Relaxed structures from a DFT study of interstitial H near the interface of amorphous HfO2 on amorphous InGaZnO4

They can include metastable forms and reference structures, such as a clean host or a free molecule. Learned potentials proposed many of the starting structures, and made any amorphous part.

A periodic cell (Ga20HHf40In20O160Zn20, charge +1), relaxed in r2SCAN:
261
Lattice="11 0 0 0 11 0 0 0 26.3517" pbc="T T T"
O 7.872 1.047 0.061
O 6.05 8.404 0.107
In 1.722 9.32 0.233
O 4.383 5.71 0.435
O 5.182 0.091 0.467
Ga 0.876 4.344 0.716
O 3.436 8.271 0.667
In 9.532 2.168 0.884
O 10.387 5.606 0.893
Zn 5.23 2.027 0.989
O 0.21 7.971 1.122
O 7.631 9.778 1.537
Zn 6.983 7.513 1.591
O 7.188 5.441 1.677
In 4.84 9.57 1.818
In 1.887 1.048 1.903
In 9.699 9.563 1.859
O 0.745 10.302 1.854
O 0.758 2.848 1.986
O 1.847 5.369 1.993
Zn 7.263 0.601 2.062
O 3.661 2.16 2.2
Ga 8.998 5.52 2.235
In 3.637 6.609 2.194
O 8.787 7.462 2.315
O 6.612 2.429 2.359
Ga 0.653 6.775 2.474
O 9.226 3.673 2.64
O 9.248 0.878 2.652
Zn 6.176 4.224 2.846
O 5.358 7.75 2.784
O 3.205 10.45 2.837
Zn 2.949 3.784 2.892
O 1.989 7.83 3.139
O 5.851 10.862 3.403
O 4.515 4.891 3.468
O 10.465 5.938 3.65
Ga 1.621 9.62 3.578
Zn 4.237 0.946 3.71
Zn 8.136 2.459 3.825
In 0.105 3.852 3.787
O 10.326 9.301 3.933
O 1.228 0.619 4.099
O 7.67 5.98 4.528
In 9.121 7.608 4.519
In 10.191 0.389 4.587
O 1.998 3.99 4.592
In 5.79 7.163 4.741
Ga 6.839 10.371 4.843
O 3.676 6.813 4.972
O 7.281 8.64 5.007
O 6.797 3.243 5.06
O 8.172 0.662 5.236
O 10.204 2.638 5.194
O 3.746 1.728 5.4
In 3.659 4.79 5.548
O 2.058 9.431 5.452
Ga 7.275 4.801 5.884
In 2.019 0.635 6.087
Zn 5.438 2.161 6.061
Ga 2.994 8.005 6.138
O 5.98 0.081 6.341
O 5.646 5.587 6.324
O 9.917 7.531 6.481
O 10.958 10.758 6.501
O 4.744 8.464 6.747
Zn 0.388 8.813 6.75
Ga 10.635 3.059 6.934
Ga 7.739 0.982 7.075
O 0.074 4.771 7.423
O 8.341 4.9 7.395
O 1.827 7.443 7.435
Ga 4.868 10.145 7.461
O 0.998 1.932 7.616
O 3.29 4.484 7.58
Ga 9.767 6.104 7.582
O 6.458 2.239 7.718
Zn 5.558 6.948 7.719
O 3.144 10.747 7.72
O 9.189 2.173 7.76
Zn 1.744 5.599 8.058
O 8.446 10.609 8.09
In 10.394 0.407 8.439
O 7.193 7.25 8.693
O 0.582 9.545 8.837
In 7.808 3.468 8.917
O 5.742 10.394 9.058
Zn 2.022 2.271 9.169
In 7.608 9.156 9.245
Ga 2.355 10.004 9.241
Ga 4.206 4.514 9.253
O 4.513 6.433 9.268
O 10.255 6.679 9.33
Zn 5.509 1.429 9.427
O 3.931 2.66 9.561
O 6.09 4.473 9.998
O 3.614 8.899 10.004
O 2.384 5.375 10.09
Ga 10.905 8.328 10.064
O 2.159 0.452 10.309
O 7.17 1.972 10.287
O 10.085 0.94 10.411
Ga 3.126 7.104 10.471
O 9.012 3.975 10.591
In 6.33 6.574 10.558
O 9.282 9.032 10.605
Ga 9.631 5.695 10.782
Ga 4.998 9.879 10.877
O 1.353 2.742 10.957
O 1.398 7.902 11.084
O 6.477 8.755 11.091
O 5.067 0.65 11.321
In 8.305 0.654 11.364
Zn 0.637 0.608 11.554
In 3.393 1.828 11.581
Ga 1.704 4.403 11.633
O 8.183 6.447 11.618
Zn 6.77 3.35 11.704
O 0.006 5.216 11.904
O 4.505 6.802 11.904
O 3.507 3.929 12.119
In 9.868 3.221 12.438
H 3.555 8.723 12.443
In 8.606 8.464 12.561
O 0.245 9.938 12.559
O 4.165 9.425 12.704
O 7.943 2.176 12.886
Ga 4.45 5.244 12.885
Ga 0.996 8.312 12.982
O 8.02 10.5 13.015
O 6.183 4.563 13.112
O 10.808 1.559 13.189
O 2.677 0.999 13.349
O 10.369 7.461 13.376
O 2.011 6.717 13.464
Zn 5.557 8.205 13.459
O 1.207 3.923 13.58
Zn 7.782 5.785 13.698
O 7.253 7.627 13.849
O 9.401 4.59 13.978
Zn 10.319 10.739 13.984
Hf 0.226 5.701 14.14
Zn 3.193 10.347 14.253
Hf 1.449 2.139 14.47
Hf 7.437 0.976 14.622
O 4.258 5.536 14.713
O 1.852 8.88 14.72
O 5.673 2.271 15.049
O 4.677 8.272 15.217
Hf 2.979 7.131 15.29
Hf 5.669 4.244 15.393
O 8.997 10.9 15.377
O 0.703 0.321 15.525
O 7.345 5.206 15.646
O 8.444 2.363 15.722
O 6.104 10.839 15.699
O 2.897 2.631 15.839
O 1.64 5.644 15.832
O 0.11 2.805 15.913
O 10.192 6.016 15.905
O 3.405 10.721 16.124
Hf 9.175 4.274 16.2
Hf 4.543 1.294 16.527
Hf 10.02 1.178 16.583
Hf 5.792 9.058 16.751
Hf 1.261 9.729 16.757
O 7.472 8.082 16.925
O 2.365 7.866 17.126
O 10.773 8.255 17.134
O 5.378 4.267 17.319
Hf 1.768 3.362 17.478
Hf 0.577 6.406 17.455
O 10.87 4.335 17.647
O 5.032 7.397 17.831
O 10.477 10.608 17.817
O 5.853 1.469 18.035
O 8.285 4.637 17.952
Hf 6.725 6.122 18.14
Hf 9.009 8.763 18.142
O 9.328 1.994 18.299
O 3.47 2.29 18.262
O 2.223 10.256 18.366
O 5.109 9.904 18.527
O 1.025 1.967 18.624
O 2.097 5.153 18.55
O 7.96 10.426 18.565
Hf 3.529 8.499 19.015
Hf 5.215 3.22 19.156
O 8.094 7.192 19.19
Hf 9.815 3.795 19.311
O 10.571 6.123 19.316
Hf 9.653 0.433 19.647
Hf 2.553 0.847 19.681
O 5.817 5.306 19.679
O 1.649 7.772 19.682
Hf 6.303 0.247 19.758
O 9.964 8.933 19.97
O 6.838 2.507 20.162
O 4.553 1.274 20.366
Hf 1.376 5.77 20.381
O 8.613 4.789 20.535
O 0.499 0.176 20.608
O 4.26 7.592 20.641
O 2.995 9.928 20.61
O 0.42 4.031 20.711
O 9.676 2.216 20.765
O 4.16 3.83 20.787
O 8.1 0.177 20.932
Hf 9.247 6.697 20.912
Hf 0.777 9.127 21.04
O 2.261 1.998 21.375
O 5.978 9.921 21.441
Hf 4.667 5.72 21.589
Hf 7.533 3.534 21.74
O 0.153 7.021 21.747
Hf 0.372 2.236 21.874
O 7.893 7.828 21.855
O 2.545 5.934 21.985
Hf 4.119 2.333 22.32
O 6.508 5.201 22.273
Hf 4.173 9.226 22.252
Hf 7.892 9.777 22.398
O 2.071 8.688 22.595
O 10.069 9.55 22.564
O 4.023 0.223 22.835
O 6.153 2.417 22.873
O 8.955 5.643 22.86
O 5.081 7.384 23.082
O 4.146 4.287 23.208
O 8.703 2.895 23.266
O 0.604 0.813 23.448
O 0.401 3.398 23.516
Hf 1.526 6.964 23.455
Hf 7.245 6.719 23.555
O 8.51 0.111 24.014
O 7.252 8.755 24.117
O 3.255 2.117 24.291
Hf 9.687 4.419 24.348
Hf 10.394 10.416 24.371
O 3.953 9.263 24.505
O 6.115 0.299 24.563
Hf 7.299 1.991 24.582
O 0.091 6.019 24.601
O 2.949 6.338 24.702
Hf 4.118 0.239 24.865
O 5.887 5.835 24.877
O 0.608 8.626 24.882
Hf 1.197 2.063 25
Hf 4.002 4.346 25.176
O 8.483 6.338 25.265
Hf 4.578 7.418 25.311
O 8.242 3.594 25.625
O 5.569 3.058 25.719
Hf 7.267 10.02 25.788
O 10.787 0.808 25.917
O 10.746 3.348 25.923
Hf 10.151 7.271 25.868
O 9.297 9.248 25.906
O 2.263 3.686 26.011
O 2.376 0.386 26.113
Zn 6.87 4.844 26.226

A periodic cell (Ga20HHf40In20O160Zn20, net moment 1 μB), relaxed in r2SCAN:
261
Lattice="11 0 0 0 11 0 0 0 26.3517" pbc="T T T"
O 7.868 1.05 0.05
O 6.042 8.401 0.117
In 1.721 9.317 0.231
O 4.374 5.701 0.425
O 5.176 0.087 0.455
Ga 0.863 4.347 0.71
O 3.429 8.262 0.665
In 9.526 2.17 0.88
O 10.366 5.598 0.858
Zn 5.231 2.029 0.992
O 0.208 7.958 1.13
O 7.623 9.789 1.535
Zn 6.954 7.496 1.609
O 7.165 5.432 1.695
In 4.837 9.568 1.817
O 0.742 10.293 1.847
In 1.878 1.051 1.894
In 9.689 9.558 1.863
O 0.741 2.843 1.963
O 1.824 5.366 2
Zn 7.267 0.609 2.068
O 3.651 2.169 2.188
Ga 8.991 5.521 2.196
In 3.638 6.584 2.191
O 6.621 2.431 2.337
O 8.765 7.458 2.307
Ga 0.657 6.788 2.5
O 9.255 0.876 2.642
O 9.222 3.678 2.604
O 5.33 7.749 2.802
O 3.205 10.464 2.822
Zn 2.954 3.782 2.92
Zn 6.193 4.205 2.927
O 2.005 7.828 3.153
O 5.839 10.868 3.384
O 4.506 4.891 3.473
O 10.44 5.942 3.635
Ga 1.633 9.628 3.566
Zn 4.238 0.965 3.705
Zn 8.174 2.459 3.83
In 0.09 3.856 3.758
O 10.31 9.288 3.93
O 1.222 0.631 4.074
In 9.084 7.599 4.522
In 10.193 0.376 4.582
O 1.966 3.969 4.603
O 7.604 5.987 4.579
In 5.743 7.133 4.765
Ga 6.827 10.363 4.821
O 6.796 3.256 5.006
O 3.646 6.733 5.027
O 7.247 8.63 4.993
O 8.173 0.645 5.216
O 10.157 2.663 5.161
O 3.75 1.79 5.387
O 2.078 9.451 5.426
In 3.621 4.706 5.613
Ga 7.249 4.776 5.923
In 2.021 0.659 6.058
Zn 5.472 2.149 6.05
Ga 2.968 7.997 6.114
O 5.96 0.086 6.302
O 5.588 5.472 6.422
O 9.903 7.538 6.476
O 10.97 10.779 6.498
O 4.732 8.44 6.72
Zn 0.357 8.839 6.746
Ga 10.645 3.105 6.888
Ga 7.779 0.96 7.058
O 8.363 4.886 7.395
O 1.803 7.497 7.426
Ga 4.859 10.134 7.418
O 1.025 1.976 7.54
O 0.093 4.802 7.459
Ga 9.76 6.118 7.588
O 6.526 2.233 7.689
O 9.241 2.17 7.731
O 3.17 4.384 7.718
Zn 5.578 6.96 7.715
O 3.141 10.772 7.698
O 8.484 10.616 8.102
Zn 1.725 5.72 8.191
In 10.438 0.472 8.455
O 7.209 7.267 8.682
Zn 2.202 2.802 8.787
O 0.56 9.569 8.832
In 7.898 3.411 8.926
O 5.704 10.351 9.011
Ga 4.508 4.386 9.154
O 4.565 6.281 9.243
In 7.517 9.206 9.247
Ga 2.378 9.994 9.178
Zn 5.598 1.297 9.412
O 4.081 2.582 9.429
O 10.249 6.736 9.357
O 3.61 8.809 9.948
O 6.243 4.432 9.988
Ga 10.764 8.421 10.038
O 2.128 5.687 10.171
O 7.231 1.905 10.294
O 10.09 0.96 10.445
O 9.115 3.955 10.543
Ga 3.313 7.051 10.487
O 2.18 0.111 10.584
O 1.499 2.792 10.642
In 6.414 6.565 10.562
O 9.186 9.118 10.663
Ga 9.684 5.679 10.79
O 6.439 8.749 11.084
Ga 4.863 9.811 11.095
O 1.306 8.183 11.177
H 1.707 9.076 11.186
O 5.063 0.632 11.285
In 8.306 0.519 11.373
In 3.328 1.773 11.403
Ga 1.719 4.393 11.537
Zn 0.6 0.544 11.583
O 8.234 6.419 11.635
Zn 6.702 3.197 11.72
O 3.572 3.951 11.867
O 0.013 5.155 11.935
O 4.612 6.709 11.872
In 9.787 3.175 12.417
In 8.57 8.429 12.633
O 0.142 9.931 12.68
Ga 4.476 5.153 12.841
O 4.141 9.354 12.754
O 7.935 2.094 12.902
O 6.189 4.449 13.118
O 8.065 10.47 13.118
O 10.856 1.593 13.165
Ga 0.916 8.352 13.206
O 2.731 1.064 13.303
O 10.331 7.396 13.411
Zn 5.457 8.185 13.436
O 1.359 3.911 13.512
O 1.96 6.744 13.486
Zn 7.766 5.733 13.672
O 7.154 7.551 13.82
O 9.41 4.55 13.975
Zn 10.243 10.821 14.037
Hf 0.267 5.624 14.119
Zn 3.315 10.351 14.142
Hf 1.511 2.137 14.442
Hf 7.443 0.965 14.681
O 4.24 5.492 14.656
O 1.83 8.876 14.811
O 5.695 2.26 15.098
Hf 2.981 7.113 15.285
O 4.69 8.197 15.301
Hf 5.655 4.236 15.4
O 0.709 0.35 15.538
O 8.994 10.919 15.489
O 7.343 5.181 15.624
O 8.484 2.375 15.736
O 6.098 10.826 15.737
O 2.941 2.647 15.836
O 0.147 2.856 15.874
O 1.677 5.589 15.853
O 10.232 6.002 15.887
O 3.377 10.736 16.044
Hf 9.179 4.288 16.186
Hf 4.533 1.271 16.531
Hf 10.076 1.224 16.622
Hf 1.283 9.744 16.738
Hf 5.813 9.035 16.761
O 7.5 8.066 16.922
O 2.379 7.835 17.145
O 10.786 8.261 17.131
O 5.384 4.303 17.335
Hf 1.778 3.384 17.444
Hf 0.588 6.408 17.444
O 10.87 4.33 17.658
O 10.483 10.613 17.838
O 8.29 4.651 17.948
O 5.064 7.404 17.899
O 5.85 1.478 18.044
Hf 9.027 8.774 18.136
Hf 6.729 6.124 18.167
O 9.317 1.998 18.324
O 3.466 2.305 18.267
O 2.273 10.261 18.343
O 1.021 1.938 18.535
O 5.102 9.918 18.52
O 2.101 5.158 18.558
O 7.954 10.419 18.579
Hf 3.532 8.501 19.013
Hf 5.21 3.226 19.155
O 8.101 7.208 19.201
Hf 9.804 3.805 19.31
O 10.574 6.138 19.311
Hf 9.643 0.431 19.657
Hf 2.542 0.852 19.665
O 5.823 5.309 19.707
O 1.652 7.785 19.694
Hf 6.296 0.251 19.753
O 9.967 8.94 19.976
O 6.834 2.518 20.166
O 4.545 1.275 20.366
Hf 1.372 5.777 20.374
O 8.608 4.803 20.535
O 0.502 0.187 20.595
O 2.979 9.937 20.613
O 0.418 4.032 20.697
O 4.252 7.603 20.657
O 9.671 2.222 20.776
O 4.154 3.834 20.786
O 8.088 0.185 20.941
Hf 9.249 6.712 20.912
Hf 0.782 9.137 21.042
O 2.253 2.01 21.359
O 5.97 9.923 21.444
Hf 4.664 5.724 21.593
Hf 7.53 3.545 21.743
O 0.152 7.028 21.749
Hf 0.367 2.247 21.875
O 7.892 7.835 21.862
O 2.538 5.935 21.983
Hf 4.112 2.335 22.312
O 6.503 5.205 22.286
Hf 4.166 9.228 22.252
Hf 7.881 9.784 22.403
O 2.067 8.693 22.602
O 10.064 9.559 22.563
O 4.012 0.229 22.833
O 6.146 2.423 22.868
O 8.951 5.645 22.856
O 5.076 7.386 23.088
O 4.139 4.291 23.203
O 8.696 2.902 23.271
O 0.598 0.818 23.442
O 0.396 3.408 23.511
Hf 1.522 6.964 23.451
Hf 7.244 6.723 23.561
O 8.505 0.115 24.012
O 7.239 8.761 24.122
O 3.248 2.125 24.287
Hf 9.673 4.432 24.357
Hf 10.387 10.42 24.372
O 3.953 9.268 24.505
O 6.11 0.304 24.554
Hf 7.291 1.998 24.581
O 0.088 6.025 24.595
O 2.945 6.34 24.698
Hf 4.113 0.244 24.863
O 5.888 5.839 24.883
O 0.603 8.63 24.884
Hf 1.188 2.067 24.994
Hf 3.987 4.345 25.169
O 8.485 6.349 25.255
Hf 4.575 7.418 25.309
O 8.222 3.61 25.624
O 5.556 3.058 25.714
Hf 7.256 10.026 25.792
O 10.783 0.809 25.912
O 10.734 3.345 25.909
Hf 10.149 7.278 25.866
O 9.291 9.252 25.906
O 2.246 3.695 26
O 2.369 0.388 26.103
Zn 6.822 4.821 26.255

A periodic cell (Ga20HHf40In20O160Zn20, net moment 1 μB), relaxed in r2SCAN:
261
Lattice="11 0 0 0 11 0 0 0 26.3517" pbc="T T T"
O 7.877 1.046 0.049
O 6.057 8.391 0.098
In 1.732 9.309 0.231
O 4.38 5.702 0.427
O 5.182 0.082 0.453
Ga 0.87 4.336 0.715
O 3.445 8.261 0.661
In 9.537 2.161 0.892
O 10.37 5.586 0.868
Zn 5.24 2.021 0.997
O 0.223 7.951 1.114
O 7.622 9.78 1.526
Zn 6.979 7.497 1.594
O 7.181 5.425 1.691
In 4.849 9.565 1.818
O 0.751 10.29 1.835
In 1.884 1.041 1.906
In 9.698 9.568 1.851
O 0.748 2.838 1.975
O 1.843 5.362 1.984
Zn 7.276 0.6 2.071
O 3.659 2.155 2.188
Ga 8.998 5.511 2.224
In 3.647 6.592 2.204
O 6.632 2.424 2.347
O 8.793 7.459 2.284
Ga 0.664 6.773 2.479
O 9.274 0.836 2.619
O 9.226 3.659 2.638
O 5.361 7.747 2.783
O 3.207 10.443 2.823
Zn 2.96 3.771 2.91
Zn 6.199 4.209 2.921
O 2.001 7.825 3.131
O 5.845 10.862 3.389
O 4.51 4.891 3.464
O 10.458 5.933 3.63
Ga 1.623 9.614 3.574
Zn 4.232 0.938 3.708
In 0.107 3.848 3.785
Zn 8.148 2.458 3.853
O 10.343 9.29 3.913
O 1.231 0.614 4.079
O 7.661 5.997 4.525
In 9.122 7.611 4.506
In 10.193 0.38 4.575
O 1.995 4.002 4.59
In 5.787 7.191 4.758
Ga 6.832 10.388 4.84
O 6.763 3.291 5.015
O 3.675 6.815 4.974
O 7.294 8.662 4.977
O 8.161 0.702 5.195
O 10.196 2.631 5.18
O 3.735 1.743 5.381
O 2.073 9.431 5.44
In 3.654 4.798 5.569
Ga 7.265 4.822 5.888
In 2.027 0.626 6.078
Zn 5.42 2.183 6.061
Ga 3.009 8.013 6.148
O 5.972 0.103 6.327
O 5.644 5.609 6.342
O 9.934 7.526 6.456
O 10.968 10.746 6.471
O 4.766 8.486 6.725
Zn 0.401 8.807 6.745
Ga 10.637 3.057 6.925
Ga 7.731 0.997 7.057
O 0.093 4.77 7.396
O 8.344 4.913 7.387
O 1.829 7.443 7.427
Ga 4.887 10.156 7.485
O 0.998 1.925 7.601
O 3.27 4.468 7.607
Ga 9.784 6.099 7.556
O 9.185 2.18 7.744
O 6.462 2.265 7.697
Zn 5.592 6.992 7.73
O 3.153 10.757 7.716
O 8.451 10.578 7.996
Zn 1.745 5.616 8.096
In 10.379 0.388 8.398
O 7.218 7.306 8.712
O 0.605 9.552 8.829
In 7.807 3.488 8.915
Zn 2.102 2.33 9.084
O 5.745 10.427 9.077
Ga 4.218 4.557 9.264
O 4.513 6.472 9.252
O 10.296 6.651 9.307
In 7.608 9.225 9.289
Ga 2.376 10.029 9.257
Zn 5.495 1.406 9.417
O 3.96 2.69 9.587
O 6.088 4.507 10.013
Ga 10.934 8.302 10.027
O 3.642 8.929 10.007
O 2.418 5.406 10.139
O 2.154 0.502 10.29
O 7.128 2.03 10.287
O 9.955 0.902 10.353
Ga 3.172 7.155 10.53
O 9.063 3.963 10.568
In 6.34 6.604 10.551
O 9.345 8.993 10.644
Ga 9.647 5.693 10.763
O 1.343 2.799 10.879
O 1.411 7.924 11.088
O 6.517 8.79 11.131
Ga 4.936 9.858 11.085
In 8.162 0.604 11.329
O 5.102 0.682 11.356
Zn 0.553 0.962 11.358
In 3.394 1.813 11.587
O 8.189 6.403 11.63
Zn 6.653 3.325 11.703
Ga 1.684 4.425 11.65
O 0 5.266 11.93
O 4.552 6.742 11.892
O 3.457 3.883 12.202
In 9.732 3.244 12.475
In 8.555 8.396 12.543
O 0.617 10.118 12.664
O 4.22 9.412 12.764
O 7.854 2.123 12.902
Ga 4.43 5.219 12.898
Ga 1.138 8.288 12.964
H 1.385 10.651 12.987
O 10.764 1.593 13.143
O 8.281 10.481 13.055
O 6.158 4.511 13.156
O 2.576 0.93 13.323
O 10.442 7.585 13.374
Zn 5.481 8.192 13.442
O 2.041 6.658 13.458
O 1.148 3.923 13.599
Zn 7.718 5.776 13.713
O 7.19 7.607 13.85
Zn 10.168 10.801 13.879
O 9.363 4.629 13.994
Hf 0.219 5.738 14.129
Zn 3.436 10.29 14.23
Hf 1.421 2.136 14.472
Hf 7.405 1.001 14.67
O 4.26 5.529 14.732
O 1.883 8.842 14.736
O 5.644 2.266 15.091
Hf 2.994 7.13 15.297
O 4.696 8.248 15.303
Hf 5.66 4.245 15.416
O 8.929 10.908 15.446
O 0.634 0.31 15.478
O 8.42 2.391 15.723
O 7.328 5.218 15.69
O 6.054 10.835 15.711
O 2.873 2.629 15.831
O 1.633 5.653 15.836
O 0.086 2.798 15.917
O 10.188 6.036 15.905
O 3.328 10.754 16.08
Hf 9.181 4.291 16.207
Hf 4.515 1.281 16.547
Hf 10 1.165 16.588
Hf 1.294 9.748 16.703
Hf 5.838 9.04 16.774
O 7.514 8.054 16.922
O 2.39 7.86 17.144
O 10.798 8.272 17.124
O 5.359 4.273 17.342
Hf 1.76 3.37 17.474
Hf 0.589 6.425 17.453
O 10.872 4.345 17.644
O 10.485 10.616 17.823
O 5.078 7.405 17.885
O 5.853 1.474 18.038
O 8.297 4.625 17.965
Hf 9.035 8.763 18.136
Hf 6.742 6.115 18.15
O 9.318 1.987 18.308
O 3.462 2.284 18.257
O 2.233 10.271 18.344
O 5.096 9.923 18.514
O 1.016 1.992 18.64
O 2.103 5.152 18.551
O 7.951 10.408 18.556
Hf 3.531 8.507 19.01
Hf 5.212 3.219 19.163
O 8.111 7.191 19.196
Hf 9.826 3.782 19.31
O 10.579 6.132 19.314
Hf 9.661 0.423 19.65
Hf 2.545 0.845 19.681
O 5.831 5.297 19.694
O 1.652 7.776 19.683
Hf 6.305 0.251 19.753
O 9.972 8.953 19.966
O 6.837 2.504 20.169
O 4.549 1.274 20.364
Hf 1.381 5.774 20.379
O 8.623 4.777 20.533
O 0.51 0.175 20.604
O 4.256 7.595 20.644
O 2.991 9.929 20.605
O 0.421 4.038 20.716
O 9.685 2.208 20.768
O 4.15 3.832 20.786
O 8.101 0.173 20.925
Hf 9.252 6.684 20.915
Hf 0.782 9.128 21.041
O 2.263 2 21.377
O 5.979 9.919 21.436
Hf 4.669 5.721 21.589
Hf 7.536 3.536 21.745
O 0.155 7.022 21.747
Hf 0.376 2.242 21.88
O 7.902 7.823 21.855
O 2.546 5.936 21.985
Hf 4.119 2.332 22.32
O 6.51 5.199 22.277
Hf 4.175 9.222 22.251
Hf 7.896 9.773 22.394
O 2.075 8.688 22.594
O 10.074 9.55 22.557
O 4.023 0.22 22.831
O 6.154 2.418 22.87
O 8.954 5.632 22.854
O 5.085 7.38 23.08
O 4.147 4.287 23.206
O 8.707 2.892 23.267
O 0.605 0.811 23.443
O 0.403 3.4 23.517
Hf 1.525 6.964 23.458
Hf 7.248 6.716 23.559
O 8.513 0.107 24.005
O 7.252 8.755 24.11
O 3.258 2.116 24.287
Hf 9.681 4.421 24.358
Hf 10.395 10.412 24.372
O 3.96 9.259 24.499
O 6.117 0.299 24.554
Hf 7.301 1.99 24.583
O 0.089 6.019 24.596
O 2.948 6.335 24.697
Hf 4.119 0.235 24.863
O 5.891 5.83 24.878
O 0.61 8.621 24.878
Hf 1.196 2.055 25
Hf 3.995 4.341 25.174
O 8.486 6.34 25.253
Hf 4.581 7.411 25.314
O 8.228 3.603 25.619
O 5.563 3.054 25.72
Hf 7.264 10.019 25.786
O 10.788 0.798 25.909
O 10.739 3.333 25.916
Hf 10.15 7.268 25.871
O 9.298 9.246 25.901
O 2.253 3.685 26.001
O 2.376 0.382 26.1
Zn 6.836 4.822 26.251
